Relaxed crystal structures

Ce2SbO2 (P-3m1), relaxed in r2SCAN:
{"group": "P-3m1", "cell": {"a": 4.012, "c": 7.516}, "sites": [["Ce", "2d", "1/3", "2/3", 0.3016], ["O", "2d", "1/3", "2/3", 0.6137], ["Sb", "1a", 0, 0, 0]]}

Y2AsO2 (P42/mnm), relaxed in r2SCAN:
{"group": "P4_2/mnm", "cell": {"a": 5.523, "c": 12.594}, "sites": [["Y", "8j", 0.2663, 0.2663, 0.3338], ["As", "4f", 0.1653, 0.1653, 0], ["O", "4e", 0, 0, 0.2688], ["O", "4d", 0, 0.5, 0.25]]}

La2AsO2 (P-3m1), relaxed in r2SCAN:
{"group": "P-3m1", "cell": {"a": 4.01, "c": 7.637}, "sites": [["La", "2d", "1/3", "2/3", 0.2971], ["O", "2d", "1/3", "2/3", 0.6184], ["As", "1a", 0, 0, 0]]}

Ce2AsO2 (Pnma), relaxed in r2SCAN:
{"group": "Pnma", "cell": {"a": 9.33, "b": 3.939, "c": 10.066}, "sites": [["As", "4c", 0.2498, 0.25, 0.3183], ["O", "4c", 0.052, 0.25, 0.5998], ["O", "4c", 0.0949, 0.25, 0.0473], ["Ce", "4c", 0.4888, 0.25, 0.6625], ["Ce", "4c", 0.3395, 0.25, 0.0309]]}

Ce2AsO2 (I4/mmm), relaxed in r2SCAN:
{"group": "I4/mmm", "cell": {"a": 3.884, "c": 12.306}, "sites": [["Ce", "4e", 0, 0, 0.3527], ["As", "2a", 0, 0, 0], ["O", "4d", 0, 0.5, 0.25]]}

La2AsO2 (P42/mnm), no spin, relaxed in r2SCAN:
{"group": "P4_2/mnm", "cell": {"a": 5.828, "c": 13.513}, "sites": [["La", "8j", 0.2613, 0.2613, 0.3377], ["As", "4f", 0.1556, 0.1556, 0], ["O", "4e", 0, 0, 0.261], ["O", "4d", 0, 0.5, 0.25]]}
